Relaxed structures from a DFT study of the reaction In* + TaCl5(g) → [1 Ta in In's place, with 2 Cl adsorbed]* + InCl3(g) at a top In atom (originally bonded to 5 O) on bare bixbyite In2O3(111)

They can include metastable forms and reference structures, such as a clean host or a free molecule. Learned potentials proposed many of the starting structures, and made any amorphous part.

A slab (Cl2In47O72Ta), relaxed in r2SCAN+rVV10 with the first 40 atoms held:
122
Lattice="14.3236 0 0 -7.1618 12.4046 0 0 0 27.5" pbc="T T F"
O -0.072 6.263 6
O 1.769 9.211 6
O -1.705 9.331 6
O 3.417 6.011 6.369
O -3.668 6.436 6.37
O 0.243 12.359 6.369
O 10.505 0.03 6.508
O 8.788 2.981 6.468
O 1.933 3.287 6.508
O 5.347 3.3 6.468
O 7.343 6.12 6.468
O 9.039 9.083 6.508
In -0.003 8.268 6.784
In 6.966 1.944 6.857
In 9.152 5.06 6.857
In 5.36 5.396 6.857
In -1.804 5.543 6.966
In 3.259 8.071 6.965
In -1.463 11.191 6.966
In 10.611 2.016 7.104
In 3.6 2.203 7.105
In 1.517 5.307 7.093
In 7.267 8.181 7.105
In -3.327 8.433 7.094
In 1.802 11.065 7.093
In 0.326 2.225 7.333
In -5.4 11.005 7.333
In 5.066 11.575 7.333
O 1.904 0.682 7.372
O 12.775 1.308 7.37
O 6.798 10.41 7.373
O 5.116 0.781 7.595
O 11.085 4.04 7.595
O 5.277 7.579 7.595
O -0.346 4.232 7.854
O 3.665 9.989 7.854
O -3.326 10.585 7.854
O 1.596 7.308 8.069
O -1.633 7.364 8.07
O 0.03 10.133 8.069
O 8.814 5.189 8.941
O 7.186 2.215 8.967
O 5.459 5.026 8.975
O 10.516 1.828 9.23
O 7.473 8.197 9.242
O 3.543 2.383 9.25
O 1.898 4.879 9.328
O 1.972 11.657 9.34
O -3.928 8.294 9.352
O 0.31 1.976 9.486
O -5.599 11.169 9.481
O 5.288 11.683 9.468
In 5.377 1.206 9.739
In 10.547 3.999 9.746
In 5.567 7.14 9.787
In 6.855 10.223 9.837
In 2.051 0.859 9.889
In 12.566 1.344 9.887
In 7.2 4.163 9.925
In -0.02 4.134 9.974
In -3.598 10.325 9.966
In 3.578 10.364 9.979
In 3.75 4.318 10.099
In 1.713 6.934 10.125
In -2.054 7.442 10.114
In 0.309 10.448 10.121
In 8.712 1.154 10.169
In 8.967 6.992 10.189
O -1.596 9.531 10.447
O -0.341 6.264 10.472
O 1.917 9.016 10.45
O -1.94 3.388 10.596
O 5.184 9.049 10.586
O -3.255 12.366 10.579
O 10.838 5.89 10.708
O 3.782 6.429 10.748
O 6.848 0.061 10.765
O 8.864 3.287 10.961
O 7.078 6.059 10.996
O 5.601 3.045 11.08
O 12.693 0.938 11.939
O 7.147 10.545 11.888
O 1.772 1.03 11.98
O 0.356 4.049 12.074
O -3.837 10.087 12.091
O 3.496 10.698 12.104
O 9.067 0.824 12.241
O 3.391 4.08 12.178
O 9.203 7.495 12.341
O 1.499 7.002 12.448
O 0.342 10.181 12.44
In -0.331 6.031 12.63
O -1.917 7.581 12.574
In 2.125 9.111 12.614
In -1.768 9.663 12.587
In 10.734 6.082 12.838
In -3.785 12.236 12.834
In -1.519 2.941 12.879
Ta 5.284 3.18 12.946
In 3.492 6.137 12.93
In 5.347 9.593 12.86
In 9.037 2.896 13.047
In 8.625 9.491 12.99
In 0.101 12.331 12.962
In 1.807 2.88 13.11
In 7.378 6.319 13.074
In 0.006 0.018 13.181
In 10.989 0.155 13.164
O 6.912 2.312 13.414
O -1.946 4.968 13.423
O 5.558 5.031 13.417
O 3.831 8.154 13.378
O -1.833 11.612 13.391
O 3.982 1.956 13.527
O 8.977 4.978 13.476
O 10.92 2.262 13.64
O 6.916 8.28 13.573
O -5.42 11.37 13.929
O 0.085 2.01 13.961
O 5.432 11.422 13.966
Cl 2.222 4.888 14.82
Cl 1.743 11.814 14.865

A slab (Cl2In47O72Ta), relaxed in r2SCAN+rVV10 with the first 40 atoms held:
122
Lattice="14.3236 0 0 -7.1618 12.4046 0 0 0 27.5" pbc="T T F"
O -0.072 6.263 6
O 1.769 9.211 6
O -1.705 9.331 6
O 3.417 6.011 6.369
O -3.668 6.436 6.37
O 0.243 12.359 6.369
O 10.505 0.03 6.508
O 8.788 2.981 6.468
O 1.933 3.287 6.508
O 5.347 3.3 6.468
O 7.343 6.12 6.468
O 9.039 9.083 6.508
In -0.003 8.268 6.784
In 6.966 1.944 6.857
In 9.152 5.06 6.857
In 5.36 5.396 6.857
In -1.804 5.543 6.966
In 3.259 8.071 6.965
In -1.463 11.191 6.966
In 10.611 2.016 7.104
In 3.6 2.203 7.105
In 1.517 5.307 7.093
In 7.267 8.181 7.105
In -3.327 8.433 7.094
In 1.802 11.065 7.093
In 0.326 2.225 7.333
In -5.4 11.005 7.333
In 5.066 11.575 7.333
O 1.904 0.682 7.372
O 12.775 1.308 7.37
O 6.798 10.41 7.373
O 5.116 0.781 7.595
O 11.085 4.04 7.595
O 5.277 7.579 7.595
O -0.346 4.232 7.854
O 3.665 9.989 7.854
O -3.326 10.585 7.854
O 1.596 7.308 8.069
O -1.633 7.364 8.07
O 0.03 10.133 8.069
O 7.19 2.205 8.969
O 5.448 5.009 8.962
O 8.813 5.153 8.951
O 10.515 1.824 9.241
O 3.534 2.387 9.243
O 7.465 8.188 9.238
O 1.906 4.874 9.31
O -3.913 8.296 9.333
O 1.975 11.656 9.383
O 0.322 1.979 9.475
O -5.599 11.171 9.483
O 5.298 11.67 9.476
In 5.357 1.226 9.715
In 12.585 1.348 9.838
In 10.557 4.015 9.776
In 5.569 7.131 9.785
In 2.054 0.854 9.882
In 7.191 4.145 9.929
In 6.881 10.21 9.898
In -0.01 4.132 9.964
In -3.595 10.321 9.975
In 3.588 10.349 9.98
In 3.748 4.323 10.088
In 1.708 6.924 10.118
In -2.055 7.435 10.129
In 0.298 10.438 10.116
In 8.723 1.149 10.2
In 8.973 6.978 10.162
O -0.323 6.243 10.435
O 1.889 9.023 10.459
O -1.583 9.565 10.486
O -1.927 3.375 10.583
O 5.183 9.042 10.606
O -3.247 12.377 10.579
O 6.847 0.073 10.72
O 10.831 5.888 10.75
O 3.773 6.436 10.744
O 8.855 3.208 10.98
O 7.024 6.012 10.984
O 5.59 3.028 11.083
O 12.748 0.945 11.889
O 1.755 1.03 11.967
O 7.188 10.489 11.954
O 0.36 4.046 12.066
O -3.849 10.106 12.083
O 3.478 10.7 12.112
O 3.379 4.075 12.162
O 9.095 7.494 12.202
O 8.995 0.743 12.44
O 1.493 6.993 12.439
O -1.854 7.581 12.424
In -0.346 6.022 12.6
In 2.103 9.092 12.598
O 0.344 10.238 12.594
In -1.819 9.638 12.655
In 7.078 0.004 12.835
In -3.832 12.222 12.831
In -1.512 2.98 12.857
Ta 5.242 3.189 12.943
In 3.487 6.138 12.928
In 5.378 9.563 12.883
In 11.087 0.184 13.009
In 10.707 6.256 12.966
In 1.795 2.872 13.113
In 9.025 2.927 13.074
In 7.371 6.33 13.052
In 8.705 9.416 13.16
In -7.133 12.402 13.181
O 6.867 2.281 13.419
O -1.976 4.995 13.394
O 5.525 5.024 13.422
O 3.813 8.163 13.381
O -1.884 11.62 13.429
O 3.948 1.962 13.532
O 8.955 4.985 13.466
O 10.923 2.24 13.578
O 6.896 8.254 13.642
O 0.063 2.006 13.948
O -5.425 11.393 13.964
O 5.408 11.435 13.953
Cl 2.225 4.881 14.813
Cl -3.861 8.156 14.802

A slab (Cl2In47O72Ta), relaxed in r2SCAN+rVV10 with the first 40 atoms held:
122
Lattice="14.3236 0 0 -7.1618 12.4046 0 0 0 27.5" pbc="T T F"
O -0.072 6.263 6
O 1.769 9.211 6
O -1.705 9.331 6
O 3.417 6.011 6.369
O -3.668 6.436 6.37
O 0.243 12.359 6.369
O 10.505 0.03 6.508
O 8.788 2.981 6.468
O 1.933 3.287 6.508
O 5.347 3.3 6.468
O 7.343 6.12 6.468
O 9.039 9.083 6.508
In -0.003 8.268 6.784
In 6.966 1.944 6.857
In 9.152 5.06 6.857
In 5.36 5.396 6.857
In -1.804 5.543 6.966
In 3.259 8.071 6.965
In -1.463 11.191 6.966
In 10.611 2.016 7.104
In 3.6 2.203 7.105
In 1.517 5.307 7.093
In 7.267 8.181 7.105
In -3.327 8.433 7.094
In 1.802 11.065 7.093
In 0.326 2.225 7.333
In -5.4 11.005 7.333
In 5.066 11.575 7.333
O 1.904 0.682 7.372
O 12.775 1.308 7.37
O 6.798 10.41 7.373
O 5.116 0.781 7.595
O 11.085 4.04 7.595
O 5.277 7.579 7.595
O -0.346 4.232 7.854
O 3.665 9.989 7.854
O -3.326 10.585 7.854
O 1.596 7.308 8.069
O -1.633 7.364 8.07
O 0.03 10.133 8.069
O 8.801 5.163 8.936
O 7.195 2.226 8.952
O 5.466 5.013 8.961
O 10.518 1.817 9.235
O 3.531 2.386 9.247
O 7.47 8.196 9.243
O 1.901 4.874 9.315
O -3.926 8.299 9.355
O 1.981 11.662 9.367
O 0.328 1.99 9.483
O -5.589 11.161 9.489
O 5.277 11.68 9.473
In 5.35 1.239 9.704
In 10.543 3.981 9.738
In 12.594 1.355 9.838
In 5.577 7.138 9.78
In 6.856 10.228 9.844
In 2.049 0.848 9.897
In 7.198 4.152 9.918
In -0.021 4.164 9.989
In -3.562 10.317 9.996
In 3.565 10.334 9.997
In 3.752 4.328 10.079
In 1.715 6.922 10.12
In -2.059 7.44 10.126
In 0.315 10.445 10.119
In 8.716 1.153 10.178
In 8.967 6.983 10.175
O -0.344 6.262 10.477
O 1.907 9.006 10.473
O -1.571 9.548 10.495
O -1.936 3.382 10.584
O 5.186 9.05 10.594
O -3.248 12.371 10.588
O 6.836 0.123 10.683
O 10.792 5.852 10.678
O 3.819 6.418 10.73
O 8.857 3.218 10.971
O 7.079 6.04 10.987
O 5.607 3.039 11.077
O 12.759 0.954 11.888
O 7.144 10.541 11.897
O 1.773 1.023 11.989
O 0.349 4.081 12.098
O -3.797 10.067 12.133
O 3.462 10.683 12.138
O 3.4 4.063 12.156
O 1.563 6.918 12.331
O 9.171 7.476 12.332
O 9.007 0.76 12.41
O -2.035 7.536 12.375
O 0.395 10.374 12.363
In -0.337 6.123 12.694
In 2.02 9.054 12.667
In -1.674 9.59 12.693
In 7.068 0.043 12.794
In 10.718 6.061 12.803
In -3.797 12.201 12.835
In -1.486 2.983 12.858
Ta 5.248 3.192 12.932
In 3.508 6.139 12.913
In 5.323 9.578 12.862
In 11.089 0.181 12.994
In 8.632 9.476 12.98
In 1.798 2.89 13.107
In 9.028 2.892 13.06
In 7.367 6.322 13.062
In 0.029 0.016 13.184
O 6.879 2.286 13.411
O -1.95 4.985 13.43
O 5.553 5.033 13.416
O 3.797 8.162 13.385
O -1.854 11.598 13.431
O 3.982 1.944 13.521
O 8.958 4.958 13.47
O 10.938 2.244 13.57
O 6.901 8.28 13.573
O -5.428 11.353 13.94
O 5.42 11.442 13.946
O 0.08 2.007 13.96
Cl -0.061 8.342 14.536
Cl 2.281 4.857 14.814
